Relaxed structures: P4/nmm LaOBr(001) on Pm-3m Mg3NF3(100)

1 cell of LaOBr(001) on 1 of Mg3NF3(100), with [010] along [010]; the film is strained by +0.9% and +0.9% in the plane and −1.1% along its normal. The learned potential PET-MAD placed the film on the substrate, for up to three pairs of terminations. DFT then relaxed up to 6 Å on each side of the interface, with the rest of the substrate held and the rest of the film rigid, and the same atoms of each slab alone.

The interface (6 Br, 15 F, 6 La, 15 Mg, 5 N and 6 O atoms), relaxed in r2SCAN+rVV10:
53
Lattice="4.1812 0 0 0 4.1812 0 0 0 56" pbc="T T F"
F 4.177 4.178 7.09
N 2.085 2.088 7.338
Mg 4.176 2.087 7.3
Mg 2.086 4.178 7.3
Mg 2.087 2.088 9.43
F 4.178 2.087 9.437
F 2.086 4.179 9.438
F 0 0 11.543
N 2.09 2.09 11.539
Mg 4.18 2.089 11.532
Mg 2.091 4.18 11.531
F 2.091 0 13.634
F 0 2.091 13.634
Mg 2.091 2.091 13.634
F 0 0 15.725
Mg 2.091 0 15.725
Mg 0 2.091 15.725
N 2.091 2.091 15.725
F 2.091 0 17.815
F 0 2.091 17.815
Mg 2.091 2.091 17.815
F 0 0 19.906
Mg 2.091 0 19.906
Mg 0 2.091 19.906
N 2.091 2.091 19.906
Mg 2.085 2.085 22.002
F 4.175 2.086 22.008
F 2.085 4.176 22.008
N 2.079 2.08 24.095
Mg 4.17 2.081 24.115
Mg 2.08 4.171 24.115
F 4.17 4.171 24.096
Mg 2.077 2.079 26.141
F 4.162 2.081 26.231
F 2.08 4.164 26.231
Br 1.98 1.984 28.922
La 4.055 4.06 30.401
O 4.056 1.969 31.581
O 1.964 4.061 31.581
La 1.962 1.967 32.758
Br 4.046 4.051 34.236
Br 1.956 1.96 36.228
La 4.046 4.05 37.714
O 4.046 1.959 38.893
O 1.956 4.052 38.891
La 1.955 1.961 40.071
Br 4.046 4.051 41.556
Br 1.956 1.96 43.548
La 4.046 4.051 45.026
O 4.05 1.961 46.21
O 1.961 4.052 46.21
La 1.956 1.961 47.388
Br 4.044 4.053 48.964

The strained slab of P4/nmm LaOBr(001) alone (6 Br, 6 La and 6 O atoms), relaxed in r2SCAN+rVV10:
18
Lattice="4.1812 0 0 0 4.1812 0 0 0 33.6" pbc="T T F"
Br 1.879 1.881 6.739
La 3.97 3.971 8.312
O 3.971 1.881 9.486
O 1.88 3.971 9.486
La 1.88 1.881 10.662
Br 3.97 3.971 12.146
Br 1.88 1.88 14.138
La 3.971 3.97 15.623
O 3.97 1.879 16.802
O 1.88 3.972 16.801
La 1.88 1.881 17.98
Br 3.97 3.971 19.466
Br 1.88 1.88 21.458
La 3.97 3.971 22.936
O 3.975 1.881 24.12
O 1.885 3.972 24.119
La 1.88 1.88 25.297
Br 3.969 3.973 26.874

The interface (6 Br, 15 F, 6 La, 15 Mg, 5 N and 6 O atoms), relaxed in r2SCAN+rVV10:
53
Lattice="4.1812 0 0 0 4.1812 0 0 0 56" pbc="T T F"
F 4.176 2.088 7.135
F 2.084 4.179 7.134
Mg 2.087 2.087 7.204
Mg 4.178 2.087 9.231
Mg 2.085 4.179 9.229
N 2.087 2.088 9.257
F 4.178 4.179 9.269
Mg 2.089 2.089 11.348
F 4.179 2.089 11.348
F 2.087 4.18 11.349
F 0 0 13.444
Mg 2.091 0 13.444
Mg 0 2.091 13.444
N 2.091 2.091 13.444
F 2.091 0 15.535
F 0 2.091 15.535
Mg 2.091 2.091 15.535
F 0 0 17.625
Mg 2.091 0 17.625
Mg 0 2.091 17.625
N 2.091 2.091 17.625
F 2.091 0 19.716
F 0 2.091 19.716
Mg 2.091 2.091 19.716
F 0.001 0 21.813
Mg 2.091 0 21.814
Mg 0.001 2.09 21.814
N 2.091 2.09 21.815
F 0.001 2.09 23.91
Mg 2.092 2.09 23.915
F 2.091 4.18 23.91
F 0.001 4.181 25.905
Mg 0.001 2.09 26.008
Mg 2.092 4.181 26.008
N 2.092 2.09 26.052
Br 4.179 4.165 28.908
La 2.088 2.076 30.386
O 0 2.075 31.561
O 2.089 4.165 31.561
La 0 4.165 32.738
Br 2.09 2.074 34.21
Br 0 4.164 36.202
La 2.09 2.073 37.688
O 0 2.075 38.866
O 2.09 4.163 38.867
La 4.181 4.165 40.045
Br 2.09 2.074 41.53
Br 0 4.164 43.522
La 2.09 2.074 45.001
O 0.005 2.075 46.184
O 2.094 4.165 46.184
La 0 4.165 47.362
Br 2.088 2.076 48.938
